Relaxed point defects in Cu3AsS4 (P-43m)

Each is one defect in a periodic cell, named by the atoms that it adds and removes. Nearby atoms may have rearranged, and its site needn't be the most stable one. Unless it was free, the lattice is the bulk crystal's, which may come from another functional.

One Cu vacancy (As8Cu23S32), relaxed in r2SCAN:
63
Lattice="10.5177 0 0 0 10.5177 0 0 0 10.5177" pbc="T T T"
As 0.035 0.01 0.01
As 5.263 0.014 0.014
Cu 2.583 2.594 0.022
Cu 7.934 2.665 0.022
As 5.254 5.244 0.014
As 10.483 5.249 0.01
Cu 2.627 7.884 0.006
Cu 7.89 7.893 0.006
S 1.227 1.32 1.32
S 6.616 1.34 1.34
S 3.902 3.919 1.34
S 9.291 3.939 1.32
S 1.317 6.577 1.32
S 6.592 6.579 1.334
S 3.925 9.197 1.334
S 9.2 9.199 1.32
Cu 2.583 0.022 2.594
Cu 5.259 2.629 2.629
Cu 7.934 5.237 2.594
Cu 0 7.888 2.629
Cu 5.259 7.888 2.629
Cu 7.934 0.022 2.665
Cu 2.583 5.237 2.665
S 3.902 1.34 3.919
S 9.291 1.32 3.939
S 1.227 3.939 3.939
S 6.616 3.919 3.919
S 3.925 6.579 3.925
S 9.2 6.577 3.939
S 1.317 9.199 3.939
S 6.592 9.197 3.925
As 5.254 0.014 5.244
As 10.483 0.01 5.249
Cu 7.934 2.594 5.237
Cu 2.583 2.665 5.237
As 0.035 5.249 5.249
As 5.263 5.244 5.244
Cu 2.627 7.893 5.253
Cu 7.89 7.884 5.253
S 1.317 1.32 6.577
S 6.592 1.334 6.579
S 3.925 3.925 6.579
S 9.2 3.939 6.577
S 1.334 6.593 6.593
S 6.581 6.581 6.581
S 3.937 9.195 6.581
S 9.184 9.183 6.593
Cu 2.627 0.006 7.884
Cu 7.89 0.006 7.893
Cu 0 2.629 7.888
Cu 5.259 2.629 7.888
Cu 2.627 5.253 7.893
Cu 7.89 5.253 7.884
Cu 0 7.888 7.888
Cu 5.259 7.888 7.888
S 3.925 1.334 9.197
S 9.2 1.32 9.199
S 1.317 3.939 9.199
S 6.592 3.925 9.197
S 3.937 6.581 9.195
S 9.184 6.593 9.183
S 1.334 9.183 9.183
S 6.581 9.195 9.195
